Relaxed structures from a DFT study of Fe in place of Al at the 180° domain wall on (10-10) in wurtzite AlN

They can include metastable forms and reference structures, such as a clean host or a free molecule. Learned potentials proposed many of the starting structures, and made any amorphous part.

The defect with the wall at one place (Al107FeN108, net moment 5 μB), relaxed in r2SCAN+rVV10:
216
Lattice="9.9454 0 0 0 9.3111 0 -0.0006 1.5534 24.2525" pbc="T T T"
N 2.712 2.242 0.94
Al 4.632 2.242 0.946
N 7.684 2.242 0.94
Al 9.604 2.242 0.948
N 2.712 5.346 0.941
Al 4.632 5.346 0.947
N 7.684 5.346 0.942
Al 9.604 5.346 0.95
N 2.712 8.449 0.94
Al 4.632 8.449 0.946
N 7.684 8.449 0.94
Al 9.604 8.449 0.948
N 0.242 0.69 1.815
Al 2.13 0.69 1.802
N 5.215 0.69 1.814
Al 7.103 0.69 1.802
N 0.242 3.793 1.815
Al 2.13 3.794 1.803
N 5.215 3.793 1.814
Al 7.102 3.794 1.803
N 0.242 6.898 1.815
Al 2.13 6.898 1.803
N 5.215 6.898 1.814
Al 7.102 6.898 1.803
N 2.721 0.69 3.601
Al 4.618 0.69 3.609
N 7.694 0.69 3.602
Al 9.59 0.69 3.61
N 2.721 3.794 3.602
Al 4.618 3.794 3.609
N 7.694 3.794 3.602
Al 9.59 3.794 3.61
N 2.721 6.898 3.602
Al 4.618 6.898 3.61
N 7.694 6.898 3.602
Al 9.59 6.898 3.61
N 0.235 2.242 4.498
Al 2.131 2.242 4.49
N 5.208 2.242 4.498
Al 7.104 2.242 4.49
N 0.235 5.346 4.497
Al 2.131 5.346 4.49
N 5.208 5.346 4.497
Al 7.104 5.346 4.49
N 0.235 8.45 4.497
Al 2.131 8.45 4.49
N 5.208 8.45 4.497
Al 7.104 8.45 4.49
N 2.729 2.242 6.285
Al 4.616 2.242 6.297
N 7.701 2.242 6.285
Al 9.589 2.242 6.297
N 2.729 5.346 6.285
Al 4.616 5.346 6.297
N 7.701 5.346 6.285
Al 9.589 5.346 6.296
N 2.729 8.45 6.285
Al 4.616 8.45 6.297
N 7.701 8.45 6.285
Al 9.589 8.45 6.296
N 0.226 0.69 7.158
Al 2.146 0.691 7.153
N 5.198 0.69 7.159
Al 7.118 0.691 7.153
N 0.226 3.794 7.158
Al 2.146 3.794 7.152
N 5.198 3.794 7.159
Al 7.118 3.794 7.153
N 0.226 6.898 7.157
Al 2.146 6.898 7.151
N 5.198 6.898 7.158
Al 7.118 6.898 7.152
Al 0.324 0.691 9.036
N 2.244 0.691 9.031
Al 5.297 0.691 9.037
N 7.217 0.691 9.031
Al 0.324 3.794 9.036
N 2.244 3.794 9.031
Al 5.297 3.794 9.037
N 7.217 3.794 9.031
Al 0.325 6.898 9.033
N 2.244 6.898 9.029
Al 5.297 6.898 9.036
N 7.216 6.898 9.03
Al 2.826 2.243 9.894
N 4.714 2.243 9.905
Al 7.799 2.243 9.894
N 9.686 2.243 9.903
Al 2.826 5.347 9.893
N 4.714 5.346 9.904
Al 7.798 5.346 9.893
N 9.686 5.347 9.901
Al 2.826 8.449 9.893
N 4.714 8.45 9.904
Al 7.798 8.45 9.893
N 9.686 8.449 9.901
Al 0.339 2.243 11.697
N 2.234 2.243 11.692
Al 5.313 2.243 11.699
N 7.208 2.243 11.694
Al 0.34 5.349 11.693
N 2.235 5.348 11.691
Al 5.312 5.347 11.698
N 7.207 5.347 11.692
Al 0.34 8.447 11.693
N 2.235 8.449 11.691
Al 5.312 8.45 11.698
N 7.207 8.449 11.692
Al 2.822 3.795 12.584
N 4.72 3.795 12.588
Al 7.795 3.796 12.586
N 9.694 3.8 12.579
Al 2.822 6.898 12.587
N 4.721 6.898 12.59
Al 7.794 6.898 12.586
N 9.694 6.898 12.587
Al 2.822 10.001 12.584
N 4.72 10.001 12.588
Al 7.795 10.001 12.586
N 9.694 9.997 12.579
Al 0.339 3.803 14.37
N 2.236 3.795 14.379
Al 5.309 3.798 14.38
N 7.204 3.799 14.379
Al 0.336 6.898 14.38
N 2.234 6.898 14.381
Al 5.31 6.898 14.382
N 7.208 6.898 14.38
Al 0.339 9.994 14.37
N 2.236 10.001 14.379
Al 5.309 9.999 14.38
N 7.204 9.997 14.379
N 9.672 2.243 15.213
Al 2.832 2.243 15.266
N 4.729 2.243 15.272
Al 7.782 2.243 15.271
Al 2.823 5.346 15.277
N 4.72 5.347 15.278
Al 7.795 5.347 15.277
N 9.694 5.347 15.277
N 4.72 8.449 15.278
Al 7.795 8.45 15.277
N 9.694 8.45 15.277
Al 2.823 8.45 15.277
Fe 0.333 2.243 17.07
N 2.298 2.243 17.07
Al 5.302 2.243 17.071
N 7.206 2.243 17.07
N 2.236 5.347 17.07
Al 5.309 5.35 17.07
Al 0.339 5.355 17.069
N 7.204 5.35 17.068
Al 0.339 8.442 17.069
N 2.236 8.45 17.07
Al 5.309 8.447 17.07
N 7.204 8.447 17.068
Al 2.833 3.804 17.973
N 4.729 3.8 17.971
Al 7.782 3.799 17.97
N 9.672 3.848 18.001
Al 2.823 6.898 17.968
N 4.72 6.899 17.969
Al 7.798 6.899 17.966
N 9.695 6.899 17.968
N 9.672 9.95 18.001
Al 2.833 9.993 17.973
N 4.729 9.997 17.971
Al 7.782 9.998 17.97
Al 0.337 3.8 19.776
N 2.236 3.796 19.762
Al 5.308 3.796 19.767
N 7.204 3.795 19.766
Al 0.334 6.899 19.764
N 2.234 6.899 19.761
Al 5.309 6.899 19.762
N 7.209 6.899 19.76
Al 0.337 9.998 19.776
N 2.236 10.001 19.762
Al 5.308 10.001 19.767
N 7.204 10.002 19.766
Al 2.826 2.243 20.652
N 4.72 2.243 20.658
Al 7.798 2.243 20.653
N 9.694 2.243 20.66
Al 2.826 5.349 20.654
N 4.721 5.348 20.659
Al 7.8 5.347 20.653
N 9.695 5.351 20.668
Al 2.826 8.449 20.654
N 4.721 8.449 20.659
Al 7.8 8.45 20.653
N 9.695 8.446 20.668
N 2.227 2.243 22.446
N 7.2 2.243 22.447
N 2.228 5.347 22.448
N 7.2 5.348 22.447
N 2.228 8.45 22.448
N 7.2 8.45 22.447
Al 0.339 2.243 22.46
Al 5.312 2.243 22.457
Al 0.34 5.349 22.463
Al 5.312 5.348 22.458
Al 0.34 8.449 22.463
Al 5.312 8.45 22.458
Al 2.811 3.795 23.314
N 4.731 3.795 23.32
Al 7.783 3.795 23.315
N 9.704 3.795 23.323
Al 2.812 6.899 23.316
N 4.731 6.899 23.322
Al 7.784 6.899 23.316
N 9.704 6.899 23.327
Al 2.811 10.003 23.314
N 4.731 10.003 23.32
Al 7.783 10.002 23.315
N 9.703 10.003 23.323

The defect with the wall at one place (Al107FeN108, net moment 5 μB), relaxed in r2SCAN+rVV10:
216
Lattice="9.9454 0 0 0 9.3111 0 -0.0006 1.5534 24.2525" pbc="T T T"
N 2.724 2.241 0.938
Al 4.643 2.241 0.944
N 7.696 2.241 0.938
Al 9.615 2.241 0.942
N 2.723 5.345 0.939
Al 4.643 5.345 0.945
N 7.696 5.345 0.939
Al 9.616 5.345 0.944
N 2.723 8.448 0.939
Al 4.643 8.448 0.945
N 7.696 8.449 0.939
Al 9.616 8.448 0.944
N 0.254 0.691 1.809
Al 2.142 0.69 1.802
N 5.226 0.69 1.812
Al 7.114 0.69 1.801
N 0.254 3.792 1.809
Al 2.142 3.793 1.802
N 5.226 3.793 1.812
Al 7.114 3.792 1.801
N 0.254 6.897 1.811
Al 2.142 6.897 1.803
N 5.226 6.897 1.813
Al 7.114 6.897 1.802
N 2.733 0.69 3.6
Al 4.628 0.69 3.606
N 7.705 0.691 3.6
Al 9.6 0.692 3.601
N 2.733 3.792 3.6
Al 4.628 3.793 3.606
N 7.705 3.792 3.6
Al 9.6 3.79 3.601
N 2.732 6.897 3.602
Al 4.627 6.897 3.607
N 7.706 6.897 3.601
Al 9.601 6.897 3.605
N 0.246 2.241 4.495
Al 2.146 2.241 4.495
N 5.219 2.241 4.498
Al 7.118 2.241 4.495
N 0.246 5.34 4.488
Al 2.145 5.344 4.494
N 5.22 5.344 4.496
Al 7.118 5.344 4.492
Al 2.144 8.45 4.495
N 5.22 8.449 4.496
Al 7.118 8.45 4.492
N 0.246 8.454 4.488
N 2.732 2.241 6.288
Al 4.63 2.241 6.29
N 7.706 2.241 6.289
Al 9.604 2.241 6.288
N 2.736 5.341 6.287
Al 4.63 5.342 6.288
N 7.704 5.344 6.287
Al 9.601 5.337 6.279
N 7.704 8.45 6.287
N 2.736 8.453 6.287
Al 4.63 8.452 6.288
Al 9.601 8.457 6.279
N 0.268 6.897 7.121
N 0.246 0.69 7.185
Al 2.145 0.69 7.185
N 5.22 0.69 7.186
Al 7.117 0.69 7.185
N 0.246 3.793 7.185
Al 2.145 3.793 7.185
N 5.22 3.792 7.186
Al 7.117 3.793 7.185
Al 2.158 6.897 7.18
N 5.211 6.897 7.18
Al 7.108 6.897 7.174
N 2.736 0.693 8.976
Al 4.631 0.693 8.979
N 7.704 0.69 8.979
Al 9.601 0.698 8.977
N 2.736 3.79 8.976
Al 4.631 3.79 8.979
N 7.704 3.793 8.979
Al 9.601 3.785 8.977
N 2.734 6.897 8.979
Al 4.638 6.897 8.98
N 7.642 6.897 8.979
Fe 9.607 6.897 8.979
N 0.244 2.242 9.876
Al 2.141 2.242 9.874
N 5.22 2.242 9.877
Al 7.117 2.241 9.877
N 0.268 5.293 9.909
Al 2.158 5.341 9.878
N 5.211 5.34 9.88
Al 7.107 5.336 9.881
N 0.268 8.502 9.909
Al 2.157 8.454 9.878
N 5.211 8.454 9.88
Al 7.107 8.458 9.881
N 2.731 2.242 11.668
Al 4.63 2.242 11.671
N 7.706 2.242 11.669
Al 9.606 2.242 11.672
N 2.735 5.346 11.674
Al 4.631 5.345 11.675
N 7.704 5.344 11.67
Al 9.602 5.341 11.684
N 2.735 8.449 11.674
Al 4.631 8.45 11.675
N 7.704 8.45 11.67
Al 9.602 8.454 11.684
N 0.245 3.789 12.576
Al 2.139 3.793 12.561
N 5.219 3.792 12.567
Al 7.114 3.792 12.562
N 0.245 6.897 12.569
Al 2.141 6.897 12.561
N 5.22 6.897 12.567
Al 7.114 6.897 12.56
N 0.245 10.005 12.576
Al 2.139 10.002 12.561
N 5.219 10.003 12.567
Al 7.114 10.003 12.562
N 2.739 3.793 14.355
Al 4.627 3.793 14.366
N 7.711 3.793 14.356
Al 9.599 3.792 14.371
N 2.739 6.897 14.355
Al 4.627 6.897 14.365
N 7.712 6.897 14.354
Al 9.6 6.897 14.368
N 2.739 10.002 14.355
Al 4.627 10.002 14.366
N 7.711 10.002 14.356
Al 9.599 10.003 14.371
N 0.236 2.242 15.235
Al 2.156 2.242 15.224
N 5.208 2.242 15.23
Al 7.128 2.242 15.224
N 0.236 5.346 15.231
Al 2.156 5.345 15.223
N 5.209 5.346 15.229
Al 7.128 5.346 15.223
N 0.236 8.449 15.231
Al 2.156 8.45 15.223
N 5.209 8.449 15.229
Al 7.128 8.449 15.223
Al 0.336 2.242 17.111
N 2.256 2.242 17.102
Al 5.307 2.242 17.108
N 7.228 2.242 17.102
Al 0.336 5.346 17.108
N 2.255 5.346 17.101
Al 5.308 5.346 17.107
N 7.228 5.346 17.101
Al 0.336 8.45 17.108
N 2.256 8.45 17.101
Al 5.308 8.45 17.107
N 7.228 8.45 17.101
Al 2.837 3.794 17.964
N 4.725 3.794 17.975
Al 7.81 3.794 17.963
N 9.698 3.794 17.976
Al 2.837 6.898 17.963
N 4.725 6.898 17.974
Al 7.81 6.898 17.963
N 9.697 6.898 17.975
Al 2.837 10.001 17.964
N 4.725 10.001 17.975
Al 7.81 10.001 17.963
N 9.697 10.001 17.976
Al 0.349 3.794 19.771
N 2.246 3.794 19.763
Al 5.322 3.794 19.77
N 7.218 3.794 19.762
Al 0.349 6.898 19.77
N 2.246 6.898 19.762
Al 5.322 6.898 19.77
N 7.218 6.898 19.762
Al 0.349 10.001 19.771
N 2.246 10.001 19.763
Al 5.322 10.001 19.77
N 7.218 10.001 19.762
Al 2.836 2.242 20.651
N 4.732 2.242 20.658
Al 7.808 2.242 20.65
N 9.705 2.242 20.658
Al 2.836 5.346 20.651
N 4.732 5.346 20.658
Al 7.808 5.346 20.65
N 9.705 5.346 20.658
Al 2.836 8.45 20.651
N 4.732 8.45 20.658
Al 7.808 8.45 20.651
N 9.705 8.45 20.659
N 2.238 2.242 22.446
N 7.211 2.242 22.445
N 2.238 5.346 22.446
N 7.211 5.346 22.445
N 2.238 8.45 22.446
N 7.211 8.45 22.446
Al 0.351 2.242 22.457
Al 5.323 2.242 22.457
Al 0.351 5.346 22.457
Al 5.323 5.346 22.457
Al 0.351 8.45 22.457
Al 5.323 8.45 22.457
Al 2.822 3.794 23.313
N 4.742 3.794 23.319
Al 7.794 3.794 23.312
N 9.713 3.794 23.317
Al 2.821 6.898 23.314
N 4.741 6.898 23.32
Al 7.794 6.898 23.313
N 9.714 6.898 23.319
Al 2.821 10.002 23.314
N 4.741 10.002 23.32
Al 7.794 10.002 23.313
N 9.714 10.002 23.319

The defect with the wall at one place (Al107FeN108, net moment 5 μB), relaxed in r2SCAN+rVV10:
216
Lattice="9.9454 0 0 0 9.3111 0 -0.0006 1.5534 24.2525" pbc="T T T"
N 2.712 2.242 0.937
Al 4.632 2.242 0.943
N 7.684 2.242 0.938
Al 9.604 2.242 0.943
N 2.712 5.346 0.937
Al 4.632 5.346 0.943
N 7.684 5.346 0.938
Al 9.604 5.346 0.943
N 2.712 8.45 0.938
Al 4.632 8.45 0.944
N 7.684 8.45 0.938
Al 9.604 8.45 0.944
N 0.242 0.69 1.811
Al 2.13 0.69 1.799
N 5.215 0.69 1.811
Al 7.103 0.69 1.8
N 0.242 3.794 1.809
Al 2.13 3.794 1.799
N 5.215 3.794 1.81
Al 7.102 3.794 1.799
N 0.242 6.898 1.811
Al 2.13 6.898 1.8
N 5.215 6.898 1.811
Al 7.102 6.898 1.8
N 2.721 0.691 3.599
Al 4.618 0.691 3.606
N 7.694 0.691 3.599
Al 9.59 0.691 3.606
N 2.722 3.794 3.597
Al 4.618 3.794 3.605
N 7.694 3.794 3.598
Al 9.59 3.794 3.603
N 2.721 6.898 3.599
Al 4.618 6.898 3.606
N 7.694 6.898 3.599
Al 9.59 6.898 3.606
N 0.235 2.244 4.492
Al 2.131 2.243 4.486
N 5.208 2.243 4.494
Al 7.104 2.243 4.487
N 0.235 5.345 4.492
Al 2.131 5.345 4.486
N 5.208 5.346 4.494
Al 7.104 5.346 4.487
N 0.234 8.45 4.494
Al 2.131 8.45 4.486
N 5.208 8.45 4.494
Al 7.105 8.45 4.488
N 2.73 2.244 6.281
Al 4.617 2.244 6.293
N 7.701 2.243 6.282
Al 9.589 2.244 6.29
N 2.73 5.344 6.281
Al 4.617 5.345 6.293
N 7.701 5.346 6.282
Al 9.589 5.344 6.29
N 2.729 8.45 6.281
Al 4.617 8.45 6.293
N 7.702 8.45 6.285
Al 9.59 8.45 6.295
N 0.23 0.696 7.147
Al 2.148 0.692 7.146
N 0.23 6.893 7.147
Al 2.148 6.897 7.146
N 5.196 0.691 7.155
Al 7.117 0.692 7.151
N 0.225 3.794 7.155
Al 2.145 3.794 7.15
N 5.198 3.794 7.157
Al 7.118 3.794 7.151
N 5.196 6.897 7.155
Al 7.117 6.897 7.151
Al 0.325 0.699 9.024
N 2.244 0.692 9.026
Al 5.295 0.694 9.033
N 7.21 0.696 9.029
Al 0.322 3.795 9.033
N 2.241 3.795 9.03
Al 5.296 3.795 9.036
N 7.216 3.795 9.03
Al 0.325 6.891 9.024
N 2.244 6.898 9.027
Al 5.295 6.895 9.033
N 7.21 6.893 9.029
N 9.662 8.45 9.836
Al 2.824 2.243 9.894
N 4.711 2.244 9.905
Al 7.796 2.243 9.895
N 9.685 2.243 9.904
Al 2.824 5.346 9.894
N 4.711 5.345 9.905
Al 7.796 5.346 9.895
N 9.685 5.346 9.904
Al 2.833 8.45 9.881
N 4.719 8.45 9.899
Al 7.783 8.45 9.888
N 2.235 2.244 11.694
Al 5.311 2.246 11.699
N 7.202 2.246 11.692
Al 0.341 2.251 11.697
Al 0.341 5.339 11.697
N 2.235 5.346 11.694
Al 5.31 5.343 11.699
N 7.202 5.343 11.692
Fe 0.333 8.45 11.697
N 2.295 8.45 11.693
Al 5.303 8.45 11.7
N 7.204 8.45 11.694
Al 2.82 3.795 12.591
N 4.718 3.795 12.593
Al 7.795 3.795 12.589
N 9.694 3.795 12.591
N 9.671 6.847 12.624
Al 2.829 6.889 12.595
N 4.727 6.894 12.595
Al 7.779 6.894 12.593
Al 2.829 10.012 12.595
N 4.727 10.007 12.595
Al 7.779 10.006 12.593
N 9.671 10.054 12.624
Al 0.334 3.795 14.387
N 2.233 3.795 14.384
Al 5.309 3.795 14.385
N 7.208 3.795 14.384
Al 0.338 6.894 14.399
N 2.235 6.897 14.385
Al 5.308 6.898 14.389
N 7.203 6.899 14.389
Al 0.337 10.007 14.399
N 2.235 10.004 14.385
Al 5.308 10.003 14.389
N 7.203 10.002 14.389
Al 2.822 2.245 15.283
N 4.719 2.245 15.283
Al 7.796 2.244 15.282
N 9.693 2.247 15.291
Al 2.822 5.345 15.283
N 4.719 5.345 15.283
Al 7.796 5.346 15.282
N 9.693 5.343 15.291
Al 2.822 8.451 15.281
N 4.718 8.45 15.282
Al 7.794 8.451 15.282
N 9.693 8.451 15.284
Al 0.336 2.245 17.08
N 2.234 2.244 17.075
Al 5.309 2.244 17.074
N 7.206 2.244 17.074
Al 0.336 5.345 17.08
N 2.234 5.346 17.075
Al 5.308 5.346 17.074
N 7.206 5.346 17.074
Al 0.335 8.451 17.077
N 2.233 8.451 17.073
Al 5.308 8.451 17.074
N 7.206 8.451 17.074
Al 2.823 3.795 17.97
N 4.72 3.795 17.97
Al 7.795 3.795 17.97
N 9.692 3.795 17.975
Al 2.823 6.899 17.968
N 4.72 6.899 17.969
Al 7.795 6.899 17.969
N 9.693 6.899 17.971
Al 2.823 10.003 17.968
N 4.72 10.003 17.969
Al 7.795 10.003 17.969
N 9.693 10.003 17.971
Al 0.335 3.795 19.766
N 2.234 3.795 19.762
Al 5.307 3.795 19.763
N 7.206 3.795 19.762
Al 0.335 6.899 19.764
N 2.234 6.899 19.761
Al 5.307 6.899 19.762
N 7.206 6.899 19.761
Al 0.335 10.003 19.764
N 2.234 10.003 19.761
Al 5.307 10.003 19.762
N 7.206 10.003 19.761
Al 2.825 2.243 20.651
N 4.72 2.243 20.657
Al 7.798 2.243 20.651
N 9.693 2.243 20.658
Al 2.825 5.347 20.651
N 4.72 5.347 20.657
Al 7.798 5.347 20.651
N 9.693 5.348 20.658
Al 2.825 8.451 20.651
N 4.72 8.451 20.656
Al 7.798 8.451 20.651
N 9.693 8.451 20.657
N 2.227 2.243 22.445
N 7.199 2.244 22.445
N 2.227 5.347 22.445
N 7.199 5.347 22.445
N 2.227 8.451 22.444
N 7.199 8.451 22.444
Al 0.339 2.243 22.456
Al 5.311 2.243 22.455
Al 0.339 5.348 22.456
Al 5.311 5.347 22.455
Al 0.339 8.451 22.456
Al 5.311 8.451 22.455
Al 2.81 3.795 23.312
N 4.73 3.795 23.318
Al 7.783 3.795 23.312
N 9.702 3.795 23.318
Al 2.81 6.899 23.312
N 4.73 6.899 23.318
Al 7.783 6.899 23.312
N 9.702 6.899 23.318
Al 2.81 10.003 23.312
N 4.73 10.003 23.318
Al 7.783 10.003 23.312
N 9.702 10.003 23.319

The defect with the wall at one place (Al107FeN108, net moment 5 μB), relaxed in r2SCAN+rVV10:
216
Lattice="9.9454 0 0 0 9.3111 0 -0.0006 1.5534 24.2525" pbc="T T T"
N 2.712 2.242 0.937
Al 4.632 2.242 0.943
N 7.684 2.242 0.938
Al 9.604 2.242 0.943
N 2.712 5.346 0.937
Al 4.632 5.346 0.943
N 7.684 5.346 0.938
Al 9.604 5.346 0.943
N 2.712 8.449 0.938
Al 4.632 8.449 0.943
N 7.684 8.449 0.938
Al 9.604 8.449 0.943
N 0.242 0.69 1.81
Al 2.13 0.69 1.8
N 5.215 0.69 1.811
Al 7.103 0.69 1.8
N 0.243 3.794 1.808
Al 2.13 3.794 1.799
N 5.215 3.794 1.811
Al 7.103 3.794 1.8
N 0.242 6.897 1.81
Al 2.13 6.898 1.8
N 5.215 6.898 1.811
Al 7.103 6.898 1.801
N 2.722 0.69 3.599
Al 4.617 0.69 3.605
N 7.694 0.69 3.599
Al 9.589 0.69 3.603
N 2.722 3.794 3.597
Al 4.617 3.794 3.604
N 7.694 3.794 3.598
Al 9.589 3.794 3.601
N 2.722 6.898 3.599
Al 4.617 6.898 3.605
N 7.694 6.898 3.599
Al 9.589 6.898 3.603
N 0.236 2.244 4.49
Al 2.134 2.243 4.49
N 5.208 2.242 4.495
Al 7.106 2.242 4.491
N 0.236 5.344 4.49
Al 2.134 5.345 4.49
N 5.208 5.346 4.495
Al 7.106 5.346 4.491
N 0.236 8.45 4.492
Al 2.134 8.45 4.491
N 5.208 8.45 4.495
Al 7.107 8.45 4.492
N 2.723 2.243 6.284
Al 4.621 2.243 6.288
N 7.694 2.243 6.285
Al 9.592 2.246 6.282
N 2.723 5.345 6.284
Al 4.621 5.346 6.288
N 7.694 5.345 6.285
Al 9.592 5.342 6.282
N 2.722 8.45 6.285
Al 4.621 8.45 6.289
N 7.695 8.45 6.287
Al 9.594 8.45 6.286
N 0.236 0.696 7.169
Al 2.131 0.692 7.173
N 5.209 0.691 7.182
Al 7.104 0.69 7.176
N 0.235 3.794 7.18
Al 2.131 3.794 7.175
N 5.208 3.794 7.183
Al 7.103 3.794 7.176
N 0.236 6.892 7.169
Al 2.131 6.896 7.173
N 5.209 6.898 7.182
Al 7.104 6.898 7.176
N 2.732 0.694 8.966
Al 4.619 0.691 8.981
N 7.702 0.691 8.972
Al 9.589 0.703 8.964
N 2.728 3.794 8.97
Al 4.616 3.794 8.981
N 7.701 3.794 8.971
Al 9.59 3.794 8.979
N 2.732 6.895 8.966
Al 4.619 6.897 8.981
N 7.702 6.897 8.972
Al 9.589 6.885 8.964
N 0.227 2.244 9.844
Al 2.148 2.242 9.838
N 5.197 2.243 9.846
Al 7.117 2.243 9.842
N 0.227 5.345 9.843
Al 2.148 5.347 9.838
N 5.197 5.346 9.846
Al 7.117 5.345 9.842
N 0.243 8.45 9.776
Al 2.154 8.45 9.828
N 5.201 8.45 9.845
Al 7.121 8.45 9.844
N 2.245 2.244 11.717
Al 5.294 2.245 11.725
N 7.21 2.246 11.719
Al 0.326 2.253 11.723
Al 0.326 5.336 11.723
N 2.245 5.345 11.717
Al 5.294 5.344 11.725
N 7.21 5.343 11.719
Fe 0.293 8.45 11.722
N 2.301 8.45 11.701
Al 5.287 8.45 11.726
N 7.215 8.45 11.725
Al 2.824 3.795 12.586
N 4.711 3.795 12.597
Al 7.799 3.795 12.585
N 9.686 3.795 12.595
N 9.666 6.839 12.632
Al 2.828 6.891 12.587
N 4.716 6.894 12.599
Al 7.785 6.892 12.591
Al 2.828 10.01 12.587
N 4.716 10.006 12.599
Al 7.785 10.009 12.591
N 9.665 10.061 12.632
Al 0.336 3.795 14.392
N 2.232 3.795 14.384
Al 5.311 3.795 14.39
N 7.207 3.795 14.385
Al 0.339 6.893 14.405
N 2.234 6.898 14.384
Al 5.309 6.898 14.394
N 7.202 6.898 14.391
Al 0.339 10.008 14.405
N 2.234 10.003 14.384
Al 5.309 10.003 14.394
N 7.202 10.003 14.391
Al 2.82 2.245 15.281
N 4.718 2.245 15.283
Al 7.794 2.244 15.282
N 9.693 2.248 15.293
Al 2.82 5.345 15.281
N 4.718 5.345 15.283
Al 7.794 5.346 15.282
N 9.693 5.342 15.293
Al 2.82 8.45 15.279
N 4.718 8.45 15.283
Al 7.792 8.45 15.281
N 9.692 8.45 15.285
Al 0.336 2.245 17.081
N 2.234 2.244 17.075
Al 5.308 2.244 17.075
N 7.205 2.244 17.075
Al 0.336 5.345 17.081
N 2.234 5.346 17.075
Al 5.308 5.346 17.075
N 7.205 5.346 17.075
Al 0.335 8.45 17.078
N 2.233 8.45 17.073
Al 5.308 8.45 17.075
N 7.206 8.451 17.075
Al 2.823 3.795 17.97
N 4.72 3.795 17.971
Al 7.794 3.795 17.97
N 9.692 3.795 17.976
Al 2.822 6.899 17.968
N 4.72 6.899 17.969
Al 7.794 6.898 17.969
N 9.692 6.899 17.972
Al 2.822 10.002 17.968
N 4.72 10.002 17.969
Al 7.794 10.003 17.969
N 9.692 10.002 17.972
Al 0.335 3.795 19.767
N 2.234 3.795 19.762
Al 5.307 3.795 19.764
N 7.206 3.795 19.762
Al 0.334 6.899 19.765
N 2.233 6.899 19.761
Al 5.307 6.899 19.763
N 7.206 6.899 19.762
Al 0.334 10.002 19.764
N 2.233 10.003 19.761
Al 5.307 10.003 19.763
N 7.206 10.003 19.762
Al 2.825 2.243 20.651
N 4.72 2.243 20.657
Al 7.798 2.243 20.651
N 9.693 2.243 20.658
Al 2.825 5.347 20.651
N 4.72 5.347 20.657
Al 7.798 5.347 20.651
N 9.693 5.347 20.658
Al 2.825 8.451 20.651
N 4.72 8.451 20.657
Al 7.798 8.451 20.651
N 9.693 8.451 20.658
N 2.227 2.243 22.445
N 7.199 2.243 22.445
N 2.227 5.347 22.445
N 7.199 5.347 22.445
N 2.227 8.451 22.445
N 7.199 8.451 22.445
Al 0.339 2.243 22.456
Al 5.311 2.243 22.455
Al 0.339 5.347 22.456
Al 5.311 5.347 22.455
Al 0.339 8.451 22.455
Al 5.311 8.451 22.455
Al 2.81 3.795 23.312
N 4.73 3.795 23.318
Al 7.782 3.795 23.312
N 9.702 3.795 23.318
Al 2.81 6.899 23.312
N 4.73 6.899 23.318
Al 7.782 6.899 23.312
N 9.702 6.899 23.318
Al 2.81 10.003 23.312
N 4.73 10.003 23.318
Al 7.782 10.003 23.312
N 9.702 10.002 23.318
